Relaxed point defects in LaNaTiO4 (P4/nmm)

Each is one defect in a periodic cell, named by the atoms that it adds and removes. Nearby atoms may have rearranged, and its site needn't be the most stable one. Unless it was free, the lattice is the bulk crystal's, which may come from another functional.

One interstitial Ti atom (La16Na16O64Ti17, charge +3, atomic moments summing to 0.9 μB), loosely relaxed in r2SCAN:
113
Lattice="7.5125 7.5125 0 -7.5125 7.5125 0 0 0 13.1201" pbc="T T T"
O -2.84 4.728 0.945
O 0.964 4.665 0.945
O 0.899 8.448 0.932
O 4.735 8.454 0.932
O -2.842 12.172 0.944
O 0.963 12.242 0.946
O 0.877 0.937 0.977
O -2.754 8.451 0.976
La -0.915 2.8 1.435
La 2.813 2.868 1.433
La -4.694 6.523 1.433
La -0.964 6.589 1.435
La 2.821 6.585 1.436
La -0.958 10.314 1.433
La 2.814 10.318 1.435
La -0.92 14.102 1.433
O -4.695 8.452 2.998
O -2.791 2.8 3.113
O -0.939 4.696 3.114
O 0.912 6.59 3.115
O 4.722 6.59 3.115
O 0.913 10.313 3.114
O -0.939 12.208 3.113
O 0.975 2.82 3.2
O 2.817 4.731 3.187
O -6.537 6.571 3.201
O -2.854 6.571 3.2
O 2.817 8.452 3.155
O -2.853 10.333 3.198
O 2.817 12.173 3.185
O -0.877 0.939 3.285
O -1.001 8.451 3.285
Ti -2.798 4.665 3.594
Ti 0.92 4.725 3.595
Ti 4.714 4.726 3.594
Ti -6.519 8.452 3.59
Ti -2.871 8.452 3.591
Ti 0.933 8.452 3.626
Ti 4.702 8.451 3.625
Ti 0.919 12.177 3.594
Na -4.696 5.943 5.349
Na 2.817 3.452 5.358
O -2.787 4.631 5.357
O 0.908 4.759 5.358
O 4.727 4.756 5.357
O 0.98 8.452 5.374
O 4.655 8.452 5.373
O 0.909 12.144 5.356
Na -1.055 2.914 5.453
Na -0.823 6.476 5.452
Na 6.458 6.474 5.453
Na 2.819 6.7 5.459
O -6.231 8.452 5.462
O -3.156 8.451 5.463
Na 2.817 10.202 5.461
Na -0.824 10.429 5.452
Ti -4.695 8.45 6.557
Na -2.722 4.58 7.665
Na 0.842 4.812 7.666
Na 4.795 4.812 7.666
O 2.819 6.609 7.741
O -4.694 6.912 7.651
Na 1.067 8.452 7.656
Na 4.57 8.45 7.656
O -4.697 9.988 7.652
O 2.816 10.292 7.741
Na 0.842 12.094 7.666
Na 0.311 0.94 7.769
O -1.005 2.845 7.76
O -0.874 6.544 7.759
O 6.511 6.545 7.761
Na -2.182 8.452 7.761
O -0.872 10.359 7.76
Ti -0.97 2.836 9.523
Ti -4.695 6.627 9.523
Ti -0.908 6.554 9.522
Ti 2.818 6.566 9.489
Ti 6.543 6.555 9.524
Ti -4.696 10.276 9.523
Ti -0.908 10.349 9.523
Ti 2.816 10.336 9.489
O 2.817 4.633 9.827
O -4.695 4.757 9.826
O 0.936 2.78 9.917
O -6.576 6.61 9.918
O -2.814 6.61 9.918
O -0.904 8.451 9.929
O 6.537 8.452 9.93
O -2.815 10.293 9.916
O -2.835 2.845 10.004
O -0.94 4.695 9.999
O 0.956 6.545 10.004
O 4.678 6.546 10.005
O 2.816 8.451 9.952
O 0.956 10.357 10.006
O -0.939 12.208 10
O -4.696 8.451 10.112
La 0.887 0.941 11.684
La -2.833 4.719 11.683
La 0.953 4.669 11.683
La -2.767 8.45 11.683
La 4.68 8.45 11.68
La 0.951 8.451 11.679
La -2.831 12.188 11.683
La 0.955 12.229 11.685
O 2.818 2.877 12.137
O -4.695 6.514 12.137
O -0.908 2.795 12.171
O 2.814 6.536 12.183
O -0.972 6.595 12.171
O -0.976 10.306 12.17
O 2.819 10.366 12.182
O -0.904 14.108 12.171

O in place of one Na atom (La16Na15O65Ti16, charge +1), loosely relaxed in r2SCAN:
112
Lattice="7.5125 7.5125 0 -7.5125 7.5125 0 0 0 13.1201" pbc="T T T"
O 0.859 4.635 0.924
O -2.763 4.745 0.898
O -2.882 8.376 0.923
O 4.597 8.395 0.938
O -6.491 8.532 0.933
O 0.877 12.113 0.943
O -2.726 12.294 0.921
O 1.022 8.53 0.952
La -0.925 2.831 1.465
La 2.8 2.806 1.468
La 6.545 6.549 1.47
La -4.68 6.585 1.461
La -0.944 6.567 1.46
La 2.835 6.604 1.482
La -0.91 10.346 1.483
La 2.797 10.309 1.49
O -2.817 2.818 3.104
O -4.695 4.695 3.103
O 2.809 4.701 3.069
O 0.944 6.58 3.124
O 6.564 8.446 3.072
O -0.933 8.456 3.12
O -2.813 10.322 3.07
O 0.934 14.077 3.073
O 0.933 2.82 3.176
O -0.938 4.702 3.168
O -2.811 6.574 3.165
O 4.691 6.576 3.218
O -4.693 8.445 3.174
O 2.822 8.458 3.242
O 0.946 10.335 3.24
O -0.937 12.205 3.219
Ti 0.93 0.931 3.595
Ti -2.817 4.696 3.63
Ti 0.942 4.699 3.622
Ti 4.672 4.672 3.625
Ti -2.813 8.454 3.619
Ti 0.931 8.445 3.67
Ti 4.711 8.464 3.656
Ti 0.95 12.224 3.656
O 0.889 0.891 5.323
O 4.559 4.56 5.346
O -2.858 4.66 5.362
O 0.997 4.73 5.365
O 0.871 8.389 5.409
O -2.781 8.507 5.362
O 4.797 8.528 5.4
O 1.019 12.305 5.4
Na 2.815 6.524 5.462
Na -0.953 6.564 5.506
Na 6.66 6.664 5.508
Na -4.828 10.194 5.534
Na -0.989 10.327 5.461
Na 2.86 10.392 5.464
Na -0.816 2.728 5.566
Na -4.783 6.695 5.565
Na -3.003 12.009 7.547
Na -2.722 4.791 7.556
Na 0.986 4.755 7.604
Na 4.485 8.449 7.615
Na -2.757 8.498 7.604
Na 0.931 12.002 7.615
O -1.395 13.615 7.601
O -0.914 3.269 7.747
O -4.243 6.6 7.745
Na 0.913 8.434 7.654
O -0.941 6.57 7.809
O 2.779 6.631 7.761
O -0.883 10.293 7.763
O 2.75 10.264 7.764
O -4.637 10.384 7.776
O 0.488 0.487 8.76
Ti -1.153 13.871 9.267
O -0.766 0.865 9.444
Ti -0.902 2.989 9.443
Ti -4.523 6.611 9.441
O -6.647 6.748 9.448
Ti 2.798 2.797 9.5
Ti 2.792 6.582 9.505
Ti -0.931 10.304 9.508
Ti 2.81 10.324 9.507
Ti -0.918 6.595 9.551
O 4.752 10.254 9.908
O 2.74 12.265 9.907
O 0.924 2.849 10.05
O 2.842 4.712 9.956
O 0.945 6.577 9.977
O 4.701 6.639 10.023
O -0.936 8.457 9.976
O 2.818 8.46 10.022
O 0.947 10.33 10.021
O -2.8 10.355 9.96
O -0.871 12.213 10.029
O -0.947 4.733 10.135
O -2.78 6.564 10.134
O -4.664 8.436 10.05
La -2.857 4.656 11.713
La 0.993 4.732 11.718
La 4.67 4.672 11.712
La 0.929 8.444 11.717
La -2.78 8.503 11.716
La 0.94 0.944 11.756
La 4.691 8.461 11.756
La 0.956 12.193 11.763
O -1.009 2.614 12.173
O 2.886 2.887 12.212
O -4.902 6.505 12.171
O 2.796 6.534 12.208
O -0.832 6.681 12.227
O -0.977 10.305 12.209
O 2.891 10.401 12.183
O -0.801 14.222 12.162

O in place of one Na atom (La16Na15O65Ti16, charge -1), loosely relaxed in r2SCAN:
112
Lattice="7.5125 7.5125 0 -7.5125 7.5125 0 0 0 13.1201" pbc="T T T"
O 0.913 1.017 0.946
O 0.953 4.654 0.918
O -2.837 4.767 0.917
O 4.669 4.758 0.917
O -2.769 8.415 0.922
O 4.68 8.413 0.924
O 0.917 8.559 0.928
O 0.955 12.134 0.949
La -0.941 2.827 1.435
La 2.804 2.836 1.441
La -0.956 6.598 1.439
La 2.826 6.595 1.436
La 2.787 10.357 1.445
La -4.684 6.574 1.456
La 6.551 6.582 1.454
La -0.914 10.353 1.452
O -0.955 0.956 3.14
O -2.829 2.832 3.07
O -0.937 4.713 3.102
O 2.805 4.714 3.127
O -6.577 6.577 3.096
O 0.933 6.594 3.098
O -4.688 8.469 3.109
O 2.803 8.475 3.133
O -2.814 10.344 3.071
O 0.933 2.841 3.165
O -4.7 4.702 3.181
O -2.81 6.589 3.196
O 4.678 6.588 3.197
O -0.937 8.476 3.158
O 0.936 10.35 3.247
O -0.943 12.217 3.157
Ti 0.938 0.949 3.567
Ti -2.806 4.696 3.62
Ti 0.932 4.719 3.608
Ti 4.679 4.695 3.62
Ti -2.819 8.478 3.613
Ti 0.936 8.458 3.646
Ti 4.682 8.478 3.612
Ti 0.933 12.239 3.662
O -6.565 8.434 5.301
O -2.736 4.602 5.353
O 0.921 4.738 5.36
O 0.948 8.386 5.392
O -2.827 8.563 5.357
O 4.666 8.561 5.357
O -2.881 12.114 5.354
O 0.924 12.323 5.414
Na -0.855 2.718 5.524
Na 2.721 2.733 5.527
Na -0.936 6.536 5.5
Na 2.807 6.545 5.504
Na -1.042 10.361 5.455
Na 2.908 10.363 5.455
Na -4.823 6.738 5.586
Na 6.707 6.733 5.582
Na -2.686 4.691 7.602
Na 0.933 4.674 7.646
Na 4.539 4.72 7.599
Na -2.687 8.475 7.611
Na 4.573 8.494 7.613
Na 0.937 11.927 7.649
O -1.019 2.997 7.745
O 2.885 3.025 7.746
O -4.051 6.558 7.661
O 5.928 6.575 7.658
Na 0.937 8.399 7.663
O -0.896 10.267 7.74
O 2.778 10.288 7.74
O -0.89 6.595 7.787
O 2.763 6.569 7.791
O 0.932 14.054 8.674
Ti -4.589 6.601 9.308
Ti 6.466 6.604 9.306
Ti -0.931 2.82 9.465
Ti 2.806 2.826 9.464
Ti -0.937 6.581 9.537
Ti 2.807 6.576 9.541
Ti -0.947 10.348 9.493
Ti 2.821 10.349 9.495
O -4.707 4.737 9.901
O -4.681 8.446 9.89
O 6.56 8.442 9.914
O -0.926 12.253 9.88
O -2.823 2.832 9.968
O 0.937 2.85 9.989
O -0.949 4.707 10.013
O 2.82 4.706 10.044
O 0.934 6.59 10.004
O -0.942 8.471 10.007
O 2.815 8.469 9.988
O 0.937 10.347 9.984
O -2.815 10.353 9.974
O -6.566 6.581 10.15
O -2.805 6.585 10.086
O 4.678 6.588 10.078
La 0.942 0.979 11.696
La -2.845 4.697 11.668
La 0.928 4.721 11.68
La -2.855 8.472 11.667
La 0.947 8.461 11.683
La 4.713 8.473 11.673
La -2.776 12.222 11.668
La 0.931 12.195 11.703
O -0.956 2.78 12.198
O -0.877 6.591 12.208
O 2.752 6.618 12.207
O -4.692 10.259 12.202
O -0.955 10.414 12.186
O 2.832 10.393 12.182
O -4.758 6.601 12.257
O -0.89 14.072 12.255

O in place of one Na atom (La16Na15O65Ti16, charge -3), loosely relaxed in r2SCAN:
112
Lattice="7.5125 7.5125 0 -7.5125 7.5125 0 0 0 13.1201" pbc="T T T"
O -2.846 4.742 0.942
O 1.004 4.764 0.945
O -2.794 8.459 0.923
O 0.98 8.451 0.921
O 0.999 12.137 0.94
O -2.846 12.164 0.943
O 0.872 0.95 0.991
O 4.773 8.461 0.975
La 2.832 2.838 1.421
La -4.669 6.551 1.414
La -0.914 6.566 1.426
La 2.835 6.563 1.421
La -0.92 10.333 1.421
La 2.833 10.342 1.415
La -0.92 2.821 1.496
La 6.569 6.59 1.477
O -4.681 4.691 3.122
O 2.834 4.705 3.13
O -6.546 6.559 3.115
O -2.796 6.58 3.12
O 0.959 6.581 3.147
O -4.661 8.447 3.084
O -0.92 8.453 3.122
O 2.821 8.454 3.122
O -2.796 10.326 3.136
O 0.954 10.322 3.145
O 0.986 2.829 3.163
O -0.924 4.717 3.183
O 4.688 6.575 3.165
O 4.679 10.339 3.167
O -0.925 12.211 3.153
O -0.932 0.935 3.266
Ti -2.813 4.712 3.642
Ti 0.962 4.702 3.647
Ti -6.534 8.447 3.586
Ti -2.8 8.449 3.601
Ti 0.951 8.448 3.627
Ti 4.689 8.46 3.644
Ti -2.814 12.198 3.618
Ti 0.966 12.196 3.598
O -6.429 8.372 5.318
O 0.998 12.182 5.348
O -2.944 4.828 5.368
O 1.089 4.797 5.378
O 4.602 8.437 5.391
O -2.797 8.453 5.353
O 0.923 8.465 5.376
O -2.842 12.162 5.359
Na 2.749 2.762 5.531
Na -0.964 6.482 5.528
Na 2.842 6.491 5.468
Na -4.73 6.632 5.542
Na -0.966 10.339 5.516
Na 2.821 10.439 5.469
Na -0.776 14.041 5.513
Na -0.785 2.003 6.044
O -0.908 3.475 7.647
Na -2.733 4.804 7.643
Na 4.234 8.433 7.607
O -0.915 13.474 7.619
Na 0.917 4.797 7.657
O -4.454 6.482 7.741
O 2.707 6.596 7.743
Na -2.792 8.45 7.661
Na 0.823 8.451 7.672
O 2.72 10.322 7.738
O -4.462 10.426 7.731
Na -2.72 12.109 7.658
Na 0.911 12.122 7.666
O -0.925 6.646 7.805
O -0.932 10.265 7.796
O 6.433 8.487 8.087
Ti 6.606 6.871 9.127
Ti -0.913 2.585 9.17
Ti -4.692 10.322 9.448
Ti -4.695 6.588 9.453
Ti 2.841 6.567 9.493
Ti 2.838 10.347 9.491
Ti -0.933 6.541 9.567
Ti -0.932 10.369 9.56
O -2.769 2.783 9.832
O 0.93 2.799 9.834
O -6.591 6.613 9.817
O 4.755 6.634 9.806
O -4.63 8.457 9.948
O 2.817 8.458 9.944
O -4.684 4.701 9.986
O 2.84 4.7 9.979
O 0.969 6.573 10.032
O -0.918 8.454 10.046
O -2.814 10.337 10.047
O 0.967 10.333 10.025
O -0.927 12.187 10.037
O -0.925 4.718 10.056
O -2.813 6.571 10.054
O -0.893 0.955 10.509
La -2.751 4.636 11.645
La 0.905 4.626 11.647
La 4.762 4.766 11.634
La 0.901 12.282 11.63
La -6.5 8.463 11.682
La -2.8 8.458 11.668
La 0.961 8.454 11.665
La 4.692 8.456 11.671
O 2.732 2.79 12.198
O -4.791 6.611 12.195
O -0.913 6.611 12.224
O 2.94 6.61 12.17
O -0.911 10.304 12.22
O 2.934 10.294 12.171
O -0.925 13.873 12.345
O -0.931 3.038 12.36

O in place of one Na atom (La16Na15O65Ti16, charge -2, atomic moments summing to 0.9 μB), loosely relaxed in r2SCAN:
112
Lattice="7.5125 7.5125 0 -7.5125 7.5125 0 0 0 13.1201" pbc="T T T"
O -2.824 4.721 0.931
O 0.98 4.736 0.936
O 4.681 4.686 0.933
O -2.777 8.46 0.911
O 0.979 8.458 0.916
O 0.986 12.157 0.933
O 0.892 0.955 0.959
O 4.735 8.453 0.953
La 2.822 2.833 1.429
La -4.679 6.563 1.42
La -0.911 6.58 1.431
La 2.841 6.577 1.436
La -0.919 10.334 1.423
La 2.85 10.325 1.427
La -0.926 2.813 1.492
La 6.575 6.592 1.466
O -4.676 4.688 3.104
O 2.835 4.708 3.117
O -6.548 6.56 3.112
O -2.797 6.58 3.105
O 0.963 6.583 3.135
O -4.663 8.448 3.085
O -0.918 8.455 3.135
O -2.797 10.323 3.119
O 0.96 10.317 3.129
O -0.922 12.209 3.143
O -0.928 0.934 3.225
O 0.982 2.827 3.16
O -0.922 4.723 3.171
O 4.701 6.58 3.175
O 2.835 8.452 3.165
O 4.687 10.335 3.18
Ti -2.807 4.713 3.639
Ti 0.961 4.7 3.639
Ti -6.537 8.445 3.585
Ti -2.799 8.446 3.6
Ti 0.956 8.447 3.633
Ti -2.811 12.195 3.601
Ti 0.97 12.192 3.58
Ti 4.711 8.462 3.671
O -6.439 8.37 5.319
O -2.82 12.158 5.344
O 0.99 12.177 5.331
O -2.947 4.838 5.362
O 1.09 4.802 5.369
O 4.684 8.43 5.427
O -2.8 8.455 5.353
O 0.917 8.46 5.382
Na -0.945 6.515 5.518
Na 2.849 6.492 5.467
Na -4.755 6.628 5.549
Na -4.748 10.25 5.518
Na -0.945 10.304 5.505
Na 2.824 10.444 5.465
Na -0.838 13.923 5.452
Na -0.744 1.964 6.106
Na -2.759 4.825 7.607
Na 0.947 4.814 7.617
Na -2.754 12.084 7.613
Na 0.941 12.122 7.622
O -0.925 13.482 7.606
O -0.914 3.474 7.664
O 2.731 6.579 7.748
Na -2.808 8.438 7.657
Na 4.248 8.438 7.658
Na 0.832 8.454 7.671
O 2.734 10.343 7.744
O -4.49 10.443 7.733
O -4.479 6.468 7.751
O -0.93 6.647 7.807
O -0.928 10.273 7.793
O 6.445 8.453 8.309
Ti 6.604 6.672 9.204
Ti -0.91 2.8 9.273
Ti -4.693 6.588 9.464
Ti 2.834 6.56 9.5
Ti -4.687 10.33 9.451
Ti -0.934 10.367 9.548
Ti 2.827 10.358 9.499
Ti -0.937 6.563 9.563
O -2.787 2.821 9.867
O 0.939 2.833 9.878
O -6.589 6.591 9.857
O 4.739 6.604 9.853
O -4.641 8.462 9.943
O 2.822 8.46 9.93
O -4.695 4.707 10.01
O 2.836 4.7 10.003
O -2.81 6.568 10.047
O 0.957 6.569 10.018
O -0.921 8.459 10.031
O -2.809 10.346 10.031
O 0.956 10.343 10.021
O -0.928 12.221 10.014
O -0.927 4.695 10.052
O -0.917 0.978 10.338
La 4.745 4.757 11.649
La -2.777 4.647 11.665
La 0.925 4.652 11.672
La -6.525 8.46 11.67
La -2.808 8.464 11.672
La 0.965 8.455 11.669
La 4.688 8.461 11.67
La 0.912 12.276 11.656
O 2.745 2.771 12.195
O -4.775 6.632 12.191
O -0.909 6.591 12.207
O 2.913 6.624 12.172
O -0.918 10.336 12.2
O 2.913 10.281 12.172
O -0.93 2.944 12.311
O -0.931 13.971 12.293

O in place of one La atom (La15Na16O65Ti16, charge -1, atomic moments summing to 1.7 μB), loosely relaxed in r2SCAN:
112
Lattice="7.5125 7.5125 0 -7.5125 7.5125 0 0 0 13.1201" pbc="T T T"
O 0.941 0.94 0.64
O 0.905 12.232 0.949
O -2.788 4.696 1.026
O 0.909 4.655 0.953
O -2.829 8.441 0.953
O 4.668 8.444 0.954
O 0.956 8.456 0.979
O -2.794 12.214 1.025
La 2.902 2.911 1.419
La -4.61 6.477 1.419
La -0.924 6.577 1.429
La 2.805 6.596 1.431
La -0.927 10.322 1.429
La 2.808 10.301 1.431
La -1.014 2.913 1.454
La -1.013 13.985 1.451
O -0.903 0.937 3.043
O -4.737 8.451 3.035
O 0.94 2.79 3.088
O -6.571 6.596 3.081
O -2.808 2.816 3.173
O -0.941 4.696 3.201
O 2.821 4.706 3.156
O -2.826 6.567 3.18
O 0.937 6.566 3.157
O 4.707 6.569 3.18
O -0.954 8.449 3.162
O 2.829 8.449 3.198
O -2.825 10.332 3.168
O 0.937 10.332 3.162
O -0.94 12.203 3.198
O 2.82 12.193 3.151
Ti 0.945 4.681 3.615
Ti -2.846 8.45 3.595
Ti 0.936 8.449 3.628
Ti 4.719 8.449 3.615
Ti -2.82 12.203 3.65
Ti 0.945 12.217 3.613
Ti -2.822 4.694 3.65
Ti -6.573 8.448 3.657
O -2.881 8.457 5.346
O -2.847 4.688 5.4
O 0.968 4.663 5.364
O 4.674 4.683 5.4
O -6.574 8.443 5.396
O 0.907 8.445 5.377
O 4.781 8.456 5.361
O 0.965 12.247 5.362
Na -0.953 2.846 5.485
Na -4.678 6.541 5.482
Na 2.811 6.541 5.504
Na -0.941 6.606 5.481
Na -4.659 10.341 5.484
Na -0.94 10.295 5.48
Na 2.841 10.33 5.503
Na -0.951 14.049 5.484
O -0.969 2.858 7.714
Na -2.841 4.697 7.709
Na 0.936 4.656 7.676
O -4.667 6.565 7.714
Na -6.571 8.429 7.72
Na -2.858 8.448 7.672
Na 0.92 8.448 7.665
Na 4.732 8.45 7.672
O -4.674 10.333 7.713
Na -2.814 12.177 7.707
Na 0.938 12.243 7.676
O -0.969 14.041 7.714
O -0.925 6.591 7.752
O 2.798 6.627 7.755
O -0.916 10.307 7.754
O 2.797 10.276 7.757
Ti -0.915 2.791 9.466
Ti -4.723 6.601 9.47
Ti -0.945 6.567 9.509
Ti 2.82 6.574 9.509
Ti -4.726 10.296 9.468
Ti -0.943 10.329 9.512
Ti 2.819 10.322 9.513
Ti -0.916 14.106 9.467
O 6.506 8.449 9.834
O 0.937 14.009 9.845
O 0.936 2.889 9.853
O -4.684 4.685 9.94
O 2.828 4.7 9.941
O -4.638 8.449 9.865
O -0.948 4.699 9.98
O -2.814 6.566 9.968
O 0.938 6.567 10.008
O 4.689 6.566 9.974
O -0.947 8.448 10.01
O 2.822 8.448 10.047
O -2.815 10.333 9.959
O 0.939 10.33 10.017
O 4.689 10.331 9.971
O -0.948 12.199 9.98
La 0.959 4.616 11.648
La -2.913 8.451 11.65
La 4.78 8.45 11.645
La 0.959 12.288 11.647
La -2.826 4.698 11.656
La 0.927 8.444 11.678
La -2.826 12.197 11.655
O -1.117 2.954 12.241
O 6.398 6.43 12.238
O 2.801 6.538 12.233
O -0.931 6.589 12.231
O -0.942 10.306 12.23
O 2.809 10.361 12.233
O 2.996 3.01 12.252
O -4.521 6.37 12.252
O 0.441 0.939 12.559

O in place of one La atom (La15Na16O65Ti16, charge -3), loosely relaxed in r2SCAN:
112
Lattice="7.5125 7.5125 0 -7.5125 7.5125 0 0 0 13.1201" pbc="T T T"
O 0.336 0.615 0.355
O 0.973 4.556 0.94
O 4.621 8.406 0.911
O -2.903 8.458 0.936
O 0.964 8.474 0.925
O 0.875 12.203 0.917
O -2.82 4.74 1.027
O -2.831 12.188 1.023
La -0.855 2.764 1.373
La -0.97 6.543 1.408
La -4.707 6.61 1.406
La 2.822 6.588 1.407
O -6.278 8.707 1.364
La -0.937 10.335 1.407
La 2.843 10.33 1.385
La -4.599 10.423 1.436
La -1.016 13.985 1.407
O -2.776 2.806 3.093
O -0.921 4.708 3.125
O 0.942 6.585 3.061
O 6.58 8.422 3.103
O -0.933 8.45 3.075
O 2.827 8.46 3.146
O 0.945 10.33 3.105
O 2.819 12.202 3.113
O 0.943 14.068 3.129
O 2.814 4.715 3.217
O -2.818 6.583 3.151
O 4.685 6.569 3.192
O -2.799 10.329 3.217
O -0.938 12.187 3.218
O -4.675 8.458 3.367
O 0.927 2.839 3.452
Ti -2.806 4.687 3.553
Ti 0.943 8.455 3.566
Ti 4.708 8.458 3.601
Ti 0.954 12.2 3.608
Ti 0.929 4.727 3.67
Ti 4.696 4.697 3.671
Ti -6.581 8.433 3.677
Ti -2.79 8.444 3.663
O -2.821 4.662 5.315
O 0.927 8.452 5.323
Na -0.964 2.824 5.408
Na 2.796 2.806 5.362
O 4.703 4.716 5.422
O 0.9 4.901 5.415
Na -4.692 6.535 5.412
O -6.675 8.307 5.433
O -2.663 8.418 5.411
O 4.704 8.498 5.357
O 0.996 12.17 5.365
Na -0.923 14.078 5.448
Na -0.925 6.595 5.512
Na 2.8 6.598 5.478
Na -0.916 10.319 5.482
Na 2.843 10.337 5.489
O 2.828 2.865 7.614
Na -2.827 4.675 7.639
Na 0.936 8.453 7.619
O -1.018 2.887 7.658
Na 0.928 4.73 7.702
Na 4.681 4.704 7.71
O -4.62 6.48 7.659
Na -6.607 8.415 7.731
Na -2.802 8.434 7.698
Na 4.718 8.455 7.667
Na 0.96 12.209 7.67
O -0.997 14.008 7.672
O -0.926 6.626 7.77
O 2.76 6.68 7.752
O -0.854 10.273 7.752
O 2.78 10.266 7.777
Ti -0.934 2.808 9.414
Ti 2.783 2.798 9.37
Ti -4.709 6.579 9.414
Ti -0.928 14.089 9.426
Ti -0.954 6.575 9.529
Ti 2.805 6.589 9.51
Ti -0.936 10.319 9.51
Ti 2.819 10.323 9.542
O 6.508 8.448 9.743
O -4.637 8.451 9.721
O 0.93 2.885 9.758
O 0.939 14.013 9.762
O -0.95 4.701 9.928
O 2.805 4.698 9.881
O 4.68 6.562 9.908
O -2.83 10.337 9.876
O 4.694 10.327 9.95
O -0.944 12.191 9.931
O 2.818 12.202 9.934
O -2.827 6.575 9.964
O 0.928 6.573 10.01
O -0.969 8.452 10.039
O 0.935 10.328 10.041
O 2.834 8.448 10.083
La 0.943 4.544 11.643
La 4.672 4.676 11.635
La -3.004 8.479 11.642
La 0.939 12.362 11.65
La -2.823 4.701 11.687
La 0.923 8.441 11.681
La 4.884 8.434 11.654
O -1.126 3.027 12.219
O -4.536 6.421 12.235
O 6.307 6.367 12.17
O -0.917 6.544 12.214
O 2.786 6.484 12.204
O -0.995 10.317 12.207
O 2.816 10.408 12.194
O -4.511 10.484 12.219

O in place of one La atom (La15Na16O65Ti16, charge -2, atomic moments summing to 0.9 μB), loosely relaxed in r2SCAN:
112
Lattice="7.5125 7.5125 0 -7.5125 7.5125 0 0 0 13.1201" pbc="T T T"
O 0.229 0.923 0.014
O 0.915 4.59 0.947
O -2.829 8.412 0.946
O 4.593 8.42 0.926
O 0.89 12.232 0.939
O -2.771 4.732 1.036
O -6.357 8.483 1.037
O 0.978 8.479 0.96
O -2.796 12.219 1.033
La -0.961 2.885 1.423
La 2.873 2.898 1.423
La -4.619 6.515 1.413
La -0.952 6.575 1.42
La 2.836 6.591 1.413
La -0.92 10.324 1.418
La 2.812 10.301 1.408
La -0.996 14.01 1.419
O -0.919 0.934 3.048
O -2.801 2.809 3.128
O -6.565 6.568 3.133
O 0.937 6.574 3.102
O -0.951 8.449 3.142
O -4.715 8.456 3.114
O -2.819 10.332 3.145
O 0.941 10.323 3.149
O 2.819 12.183 3.13
O 0.94 2.818 3.212
O -0.937 4.713 3.198
O 2.819 4.718 3.163
O -2.83 6.57 3.206
O 4.714 6.574 3.181
O 2.827 8.447 3.205
O -0.934 12.19 3.197
Ti 0.933 0.932 3.64
Ti -2.819 4.684 3.621
Ti 0.942 4.699 3.634
Ti 0.936 8.447 3.612
Ti -2.835 8.454 3.61
Ti 4.716 8.451 3.608
Ti -2.814 12.209 3.631
Ti 0.946 12.204 3.62
O -2.857 4.646 5.374
O 0.963 4.759 5.385
O -6.609 8.402 5.386
O 0.9 8.423 5.363
O -2.834 8.487 5.361
O 4.775 8.48 5.358
O -2.836 12.186 5.383
O 0.981 12.21 5.372
Na -0.97 2.822 5.453
Na 2.832 2.845 5.451
Na -4.691 6.539 5.451
Na -0.938 6.597 5.473
Na 2.803 6.561 5.496
Na -0.943 10.305 5.475
Na 2.836 10.331 5.499
Na -0.938 14.062 5.458
O 2.822 2.836 7.682
O -0.957 2.876 7.689
Na -2.823 4.691 7.679
Na 0.935 4.66 7.693
O -4.628 6.551 7.686
O -0.959 6.605 7.742
Na -6.577 8.433 7.715
Na -2.855 8.449 7.67
Na 0.926 8.446 7.657
Na 4.725 8.447 7.673
O -0.887 10.293 7.747
Na -2.807 12.196 7.687
Na 0.937 12.226 7.686
O -0.995 14.022 7.692
O 2.825 6.658 7.753
O 2.776 10.241 7.763
Ti -0.914 2.803 9.446
Ti 2.788 2.793 9.439
Ti -4.712 6.596 9.442
Ti -0.919 14.097 9.448
Ti -0.952 6.575 9.501
Ti 2.828 6.582 9.51
Ti -0.94 10.325 9.507
Ti 2.821 10.316 9.52
O 0.937 2.899 9.829
O 6.517 8.45 9.784
O -4.635 8.452 9.813
O 0.941 14.008 9.786
O -2.817 2.817 9.939
O -4.685 4.684 9.909
O -0.948 4.709 9.945
O 2.823 4.705 9.916
O -2.817 10.336 9.92
O -0.939 12.193 9.945
O -2.818 6.573 9.979
O 0.937 6.582 9.966
O 4.696 6.572 9.969
O -0.956 8.449 10.017
O 0.939 10.321 10.032
O 2.837 8.447 10.086
La 0.944 4.603 11.645
La -2.945 8.469 11.644
La 4.849 8.458 11.641
La 0.951 12.327 11.641
La -2.824 4.695 11.663
La 0.919 8.435 11.683
La -2.82 12.198 11.654
O -1.165 3.001 12.236
O -4.547 6.359 12.247
O 2.744 6.487 12.216
O -0.881 6.569 12.224
O -0.984 10.296 12.221
O 2.83 10.4 12.214
O -4.491 10.495 12.249
O -1.13 13.877 12.229
